Relaxed crystal structures

SrLaNi2N2 (P-4m2), relaxed in r2SCAN:
{"group": "P-4m2", "cell": {"a": 3.652, "c": 7.471}, "sites": [["La", "1a", 0, 0, 0], ["Sr", "1d", 0, 0, 0.5], ["Ni", "2f", 0.5, 0.5, 0.2405], ["N", "2g", 0, 0.5, 0.2388]]}

Ba2CuNiN2 (Pmmm), relaxed in r2SCAN:
{"group": "Pmmm", "cell": {"a": 3.605, "b": 3.785, "c": 8.348}, "sites": [["Ba", "2q", 0, 0, 0.2501], ["Cu", "1f", 0.5, 0.5, 0], ["Ni", "1h", 0.5, 0.5, 0.5], ["N", "1b", 0.5, 0, 0], ["N", "1g", 0, 0.5, 0.5]]}

Ba2CuNiN2 (P-1), relaxed in r2SCAN:
{"group": "P-1", "cell": {"a": 9.521, "b": 5.5, "c": 7.636, "alpha": 69.85, "beta": 100.78, "gamma": 88.1}, "sites": [["Ba", "2i", 0.2474, 0.2851, 0.0051], ["Ba", "2i", 0.1292, 0.5858, 0.3423], ["Ba", "2i", 0.6318, 0.0663, 0.3361], ["Ni", "1b", 0, 0, 0.5], ["Ni", "2i", 0.9503, 0.1319, 0.1611], ["Cu", "1h", 0.5, 0.5, 0.5], ["Cu", "2i", 0.4427, 0.695, 0.1486], ["N", "1a", 0, 0, 0], ["N", "1d", 0.5, 0, 0], ["N", "2i", 0.8967, 0.2901, 0.3131], ["N", "2i", 0.3945, 0.3878, 0.3166]]}

Ba2CuNiN2 (P21/m), relaxed in r2SCAN:
{"group": "P2_1/m", "cell": {"a": 9.462, "b": 4.791, "c": 5.46, "beta": 88.06}, "sites": [["Ba", "2e", 0.1552, 0.25, 0.5248], ["Ba", "2e", 0.6604, 0.25, 0.9689], ["Ni", "2a", 0, 0, 0], ["Cu", "2d", 0.5, 0, 0.5], ["N", "2e", 0.9243, 0.25, 0.2191], ["N", "2e", 0.4236, 0.25, 0.2763]]}

Ba2CuNiN2 (P21/m), no spin, relaxed in r2SCAN:
{"group": "P2_1/m", "cell": {"a": 9.476, "b": 4.78, "c": 5.454, "beta": 87.93}, "sites": [["Ba", "2e", 0.1549, 0.25, 0.5247], ["Ba", "2e", 0.6606, 0.25, 0.969], ["Ni", "2a", 0, 0, 0], ["Cu", "2d", 0.5, 0, 0.5], ["N", "2e", 0.9242, 0.25, 0.2182], ["N", "2e", 0.4235, 0.25, 0.2763]]}

BaLaNi2N2 (Pmn21), relaxed in r2SCAN:
{"group": "Pmn2_1", "cell": {"a": 4.642, "b": 9.072, "c": 5.183}, "sites": [["Ba", "2a", 0, 0.9078, 0.525], ["La", "2a", 0, 0.4116, 0.9739], ["Ni", "4b", 0.2511, 0.7294, 0.0094], ["N", "2a", 0, 0.6439, 0.2556], ["N", "2a", 0, 0.1959, 0.2675]]}

Ba2CuNiN2 (P21/c), relaxed in r2SCAN:
{"group": "P2_1/c", "cell": {"a": 4.803, "b": 5.462, "c": 9.47, "beta": 89.75}, "sites": [["Ba", "4e", 0.2481, 0.523, 0.1584], ["Ni", "2a", 0, 0, 0], ["Cu", "2b", 0.5, 0, 0], ["N", "4e", 0.2421, 0.2211, 0.9245]]}

BaCeNi2N2 (Pmn21), relaxed in r2SCAN:
{"group": "Pmn2_1", "cell": {"a": 4.613, "b": 8.918, "c": 5.084}, "sites": [["Ba", "2a", 0, 0.9092, 0.525], ["Ce", "2a", 0, 0.4136, 0.9942], ["Ni", "4b", 0.2514, 0.7209, 0.0197], ["N", "2a", 0, 0.6339, 0.2761], ["N", "2a", 0, 0.204, 0.2691]]}

SrLaNi2N2 (Pmn21), relaxed in r2SCAN:
{"group": "Pmn2_1", "cell": {"a": 4.604, "b": 8.712, "c": 5.107}, "sites": [["Sr", "2a", 0, 0.9112, 0.525], ["La", "2a", 0, 0.4063, 0.9706], ["Ni", "4b", 0.2507, 0.7414, 0.0042], ["N", "2a", 0, 0.6532, 0.2551], ["N", "2a", 0, 0.1785, 0.2568]]}

Sr2CuNiN2 (P21/m), relaxed in r2SCAN:
{"group": "P2_1/m", "cell": {"a": 8.873, "b": 4.689, "c": 5.218, "beta": 88.13}, "sites": [["Sr", "2e", 0.154, 0.25, 0.5227], ["Sr", "2e", 0.6584, 0.25, 0.9713], ["Ni", "2a", 0, 0, 0], ["Cu", "2d", 0.5, 0, 0.5], ["N", "2e", 0.9172, 0.25, 0.2323], ["N", "2e", 0.4147, 0.25, 0.2641]]}

BaLaNi2N2 (Pmc21), relaxed in r2SCAN:
{"group": "Pmc2_1", "cell": {"a": 4.636, "b": 5.156, "c": 9.027}, "sites": [["Ba", "2a", 0, 0.3033, 0.178], ["La", "2b", 0.5, 0.244, 0.8574], ["Ni", "4c", 0.2516, 0.8013, 0.0021], ["N", "2a", 0, 0.0502, 0.9166], ["N", "2b", 0.5, 0.561, 0.0818]]}
